Relaxed surfaces of MgZn2 (P63/mmc)

Miller indices refer to the conventional cell with roughly a = 5.2 Å, c = 8.5 Å. A slab's termination, or an adsorbate's site, needn't be the most stable one. Unless it was free, the lattice is the bulk crystal's, which may come from another functional.

A (10-10) slab (8 Mg and 16 Zn atoms), relaxed in r2SCAN:
24
Lattice="5.1316 0 0 0 8.4267 0 0 0 21.774" pbc="T T F"
Zn 2.566 6.32 7.058
Mg 0 4.747 7.218
Mg 0 7.893 7.218
Zn 1.23 2.107 7.857
Zn 3.902 2.107 7.857
Zn 2.566 0.015 8.55
Zn 2.566 4.199 8.55
Zn 1.276 6.32 9.419
Zn 3.856 6.32 9.419
Mg 0 0.525 10.146
Mg 0 3.689 10.146
Zn 2.566 2.107 10.152
Mg 2.566 4.738 11.628
Zn 0 6.32 11.622
Mg 2.566 7.902 11.628
Zn 1.29 2.107 12.355
Zn 3.842 2.107 12.355
Zn 0 4.228 13.224
Zn 0 8.412 13.224
Zn 1.336 6.32 13.918
Zn 3.796 6.32 13.918
Mg 2.566 0.533 14.556
Mg 2.566 3.68 14.556
Zn 0 2.107 14.716

A (10-10) slab with Cl added as an adsorbate (1 Cl, 16 Mg and 32 Zn atoms), relaxed in r2SCAN with the first 24 atoms held:
49
Lattice="5.1316 8.4267 0 -5.1316 8.4267 0 0 0 21.774" pbc="T T F"
Zn -2.566 6.32 5.808
Zn 2.566 6.32 5.808
Mg 0 4.747 5.968
Mg 0 7.893 5.968
Mg 0 13.173 5.968
Mg 0 16.32 5.968
Zn -1.23 2.107 6.607
Zn 1.23 2.107 6.607
Zn -1.23 10.533 6.607
Zn 1.23 10.533 6.607
Zn -2.566 8.441 7.3
Zn 2.566 8.441 7.3
Zn -2.566 12.625 7.3
Zn 2.566 12.625 7.3
Zn -1.276 6.32 8.169
Zn 1.276 6.32 8.169
Zn -1.276 14.747 8.169
Zn 1.276 14.747 8.169
Mg 0 0.525 8.896
Mg 0 3.689 8.896
Mg 0 8.951 8.896
Zn -2.566 10.533 8.902
Zn 2.566 10.533 8.902
Mg 0 12.115 8.896
Mg -2.566 4.725 10.377
Mg 2.566 4.743 10.392
Zn 0 6.32 10.387
Mg -2.566 7.897 10.392
Mg 2.566 7.915 10.377
Zn 0 14.747 10.387
Zn -3.839 10.533 11.02
Zn -1.293 10.533 11.02
Zn 1.3 10.533 11.187
Zn 3.831 10.533 11.187
Zn -0.005 4.228 11.994
Zn 0.005 8.412 11.994
Zn 0.005 12.655 11.994
Zn -0.005 16.839 11.994
Zn -3.807 6.317 12.694
Zn -1.324 6.317 12.694
Zn 1.324 6.323 12.694
Zn 3.807 6.323 12.694
Mg -2.566 8.909 13.347
Mg 2.566 8.887 13.341
Mg -2.566 12.158 13.347
Mg 2.566 12.18 13.341
Zn 0.279 2.107 13.387
Zn -0.279 10.533 13.387
Cl 2.566 10.533 15.134

A (10-10) slab with Cl added as an adsorbate (1 Cl, 16 Mg and 32 Zn atoms), relaxed in r2SCAN with the first 24 atoms held:
49
Lattice="5.1316 8.4267 0 -5.1316 8.4267 0 0 0 21.774" pbc="T T F"
Zn -2.566 6.32 5.808
Zn 2.566 6.32 5.808
Mg 0 4.747 5.968
Mg 0 7.893 5.968
Mg 0 13.173 5.968
Mg 0 16.32 5.968
Zn -1.23 2.107 6.607
Zn 1.23 2.107 6.607
Zn -1.23 10.533 6.607
Zn 1.23 10.533 6.607
Zn -2.566 8.441 7.3
Zn 2.566 8.441 7.3
Zn -2.566 12.625 7.3
Zn 2.566 12.625 7.3
Zn -1.276 6.32 8.169
Zn 1.276 6.32 8.169
Zn -1.276 14.747 8.169
Zn 1.276 14.747 8.169
Mg 0 0.525 8.896
Mg 0 3.689 8.896
Mg 0 8.951 8.896
Zn -2.566 10.533 8.902
Zn 2.566 10.533 8.902
Mg 0 12.115 8.896
Mg -2.57 4.725 10.365
Mg 2.573 4.719 10.375
Zn -0.032 6.325 10.352
Mg -2.557 7.916 10.366
Zn -0.011 14.736 10.39
Mg 2.574 7.918 10.479
Zn -3.838 10.545 11.067
Zn -1.286 10.533 11.109
Zn 1.281 10.539 11.111
Zn 3.828 10.515 11.147
Zn -0.016 4.218 11.938
Zn -5.106 8.417 11.916
Zn 0.01 8.412 12.009
Zn -0.017 12.667 11.995
Zn 1.324 6.271 12.576
Zn -3.784 6.329 12.653
Zn -1.317 6.316 12.697
Zn 3.813 6.327 12.854
Mg -2.578 8.946 13.325
Mg -2.584 12.091 13.325
Mg 2.563 12.132 13.312
Zn 0.049 2.108 13.441
Mg 2.538 8.958 13.545
Zn -0.001 10.545 13.477
Cl 3.357 7.417 15.134

A (10-10) slab with OH added as an adsorbate (1 H, 16 Mg, 1 O and 32 Zn atoms), relaxed in r2SCAN with the first 24 atoms held:
50
Lattice="5.1316 8.4267 0 -5.1316 8.4267 0 0 0 21.774" pbc="T T F"
Zn -2.566 6.32 5.808
Zn 2.566 6.32 5.808
Mg 0 4.747 5.968
Mg 0 7.893 5.968
Mg 0 13.173 5.968
Mg 0 16.32 5.968
Zn -1.23 2.107 6.607
Zn 1.23 2.107 6.607
Zn -1.23 10.533 6.607
Zn 1.23 10.533 6.607
Zn -2.566 8.441 7.3
Zn 2.566 8.441 7.3
Zn -2.566 12.625 7.3
Zn 2.566 12.625 7.3
Zn -1.276 6.32 8.169
Zn 1.276 6.32 8.169
Zn -1.276 14.747 8.169
Zn 1.276 14.747 8.169
Mg 0 0.525 8.896
Mg 0 3.689 8.896
Mg 0 8.951 8.896
Zn -2.566 10.533 8.902
Zn 2.566 10.533 8.902
Mg 0 12.115 8.896
Mg -2.562 4.743 10.394
Mg 2.565 4.725 10.38
Zn -0.001 6.331 10.389
Mg -2.567 7.916 10.379
Mg 2.569 7.898 10.394
Zn -0.001 14.737 10.389
Zn -1.282 2.107 11.051
Zn -3.847 10.534 11.114
Zn 1.304 10.534 11.062
Zn -1.294 10.534 11.165
Zn 0.004 4.228 11.958
Zn 0.003 8.407 12.007
Zn 0.003 12.661 12.007
Zn 0.004 16.84 11.958
Zn -3.805 6.344 12.721
Zn -1.326 6.326 12.709
Zn 1.326 6.298 12.721
Zn 3.806 6.315 12.709
Mg 2.567 8.934 13.337
Mg -2.564 8.962 13.32
Mg -2.565 12.106 13.32
Mg 2.567 12.134 13.336
Zn 0.192 10.534 13.42
Zn -0.215 2.107 13.451
O -3.244 10.533 14.418
H -3.262 10.532 15.381
